Relaxed structures: In0.6875Ga0.3125As/In0.6875Al0.3125As0.875Sb0.125 on In0.75Al0.25As(001)

Each layer is strained to the substrate's lattice, and an alloy is one quasirandom cell.

Bulk In0.6875Al0.3125As0.875Sb0.125, strained in its (001) plane (5 Al, 14 As, 11 In and 2 Sb atoms), relaxed in r2SCAN+rVV10:
32
Lattice="8.4584 0 0 0 8.4584 0 0 0 12.0758" pbc="T T T"
Al 4.117 4.222 0.574
In 4.209 0.014 0.675
In 0.114 4.301 0.683
In 0.01 8.392 0.77
Sb 6.238 4.246 2.143
As 2.245 4.233 2.173
As 2.124 8.448 2.291
As 6.331 8.438 2.274
In 2.112 2.147 3.771
In 2.125 6.306 3.802
In 6.365 2.073 3.852
In 6.351 6.381 3.888
As 4.206 2.102 5.327
As 0.039 2.213 5.404
As 0.028 6.248 5.437
As 4.213 6.351 5.361
In 0.036 0.019 6.896
In 4.193 0.002 6.868
Al 0.021 4.213 6.872
In 4.207 4.223 6.856
As 6.425 4.146 8.276
As 6.314 0.082 8.388
As 2.03 4.243 8.369
As 2.143 8.443 8.48
Al 2.199 2.133 9.713
Al 6.232 2.15 9.721
Al 2.117 6.327 9.785
In 6.336 6.308 9.805
Sb 8.453 2.094 11.134
As 4.203 2.206 11.177
As 0.112 6.37 11.195
As 4.11 6.26 11.254

A superlattice of the two layers (6 Al, 45 As, 6 Ga, 36 In and 3 Sb atoms), relaxed in r2SCAN:
96
Lattice="8.4584 0 0 0 8.4584 0 0 0 35.8776" pbc="T T T"
In 0.037 0.002 0.743
In 0.007 4.226 0.677
In 4.233 4.211 0.712
Ga 4.211 0.015 0.772
As 2.227 0.01 2.226
As 6.25 0.018 2.165
As 2.111 4.222 2.221
As 6.359 4.212 2.206
In 6.311 6.345 3.695
In 2.154 2.13 3.777
In 6.313 2.115 3.759
In 2.16 6.332 3.753
As 8.44 6.35 5.196
As 8.457 2.11 5.257
As 4.263 6.24 5.316
As 4.238 2.225 5.368
Ga 4.254 4.257 6.779
In 8.433 4.256 6.764
In 4.252 8.44 6.752
In 8.431 8.434 6.753
As 2.218 4.33 8.176
As 2.112 8.36 8.231
As 6.34 0.001 8.316
As 6.24 4.232 8.262
In 2.142 2.121 9.617
Ga 6.306 2.116 9.623
Ga 2.149 6.344 9.609
Ga 6.312 6.344 9.614
As 8.456 6.322 10.889
As 8.351 2.134 10.976
As 4.234 6.427 10.994
As 4.326 2.026 11.076
Ga 4.262 8.436 12.446
In 4.247 4.248 12.48
In 8.431 4.254 12.492
In 8.421 8.432 12.458
As 2.227 8.456 13.834
As 6.223 8.432 13.936
As 2.116 4.226 13.979
As 6.331 4.246 14.033
In 2.159 2.064 15.447
In 2.162 6.389 15.446
In 6.285 2.092 15.503
In 6.283 6.359 15.544
As 0.015 2.054 16.934
As 0.024 6.399 16.945
As 4.195 2.168 17.101
As 4.185 6.287 17.115
In 0.093 4.225 18.388
Al 4.118 4.225 18.456
In 8.454 8.457 18.547
In 4.221 0.001 18.624
As 2.187 4.232 19.957
Sb 6.274 4.224 19.95
As 6.375 0.001 20.127
As 2.074 8.452 20.117
In 2.099 2.158 21.568
In 2.085 6.297 21.593
In 6.374 2.086 21.689
In 6.387 6.368 21.679
As 4.195 2.107 23.117
As 4.212 6.35 23.105
As 0.048 2.218 23.214
As 0.028 6.247 23.252
In 4.202 4.237 24.619
In 4.19 8.449 24.633
In 0.037 0.022 24.686
Al 0.024 4.213 24.659
As 6.423 4.148 26.027
As 2.031 4.247 26.126
As 6.311 0.079 26.155
As 2.146 8.441 26.251
Al 2.198 2.143 27.457
Al 6.238 2.16 27.462
Al 2.113 6.317 27.534
In 6.347 6.298 27.555
Sb 8.455 2.119 28.881
As 4.206 2.227 28.887
As 0.118 6.346 28.95
As 4.112 6.241 28.968
In 4.212 0.018 30.394
Al 4.12 4.22 30.372
In 0.12 4.3 30.552
In 0.018 8.394 30.553
As 2.286 4.228 32.005
Sb 6.209 4.248 31.971
As 6.302 8.433 31.984
As 2.163 8.456 32.015
In 6.315 2.018 33.599
In 2.177 2.1 33.552
In 2.202 6.357 33.56
In 6.285 6.435 33.65
As 0.029 2.096 35.044
As 0.036 6.36 35.046
As 4.228 1.989 35.183
As 4.215 6.465 35.235
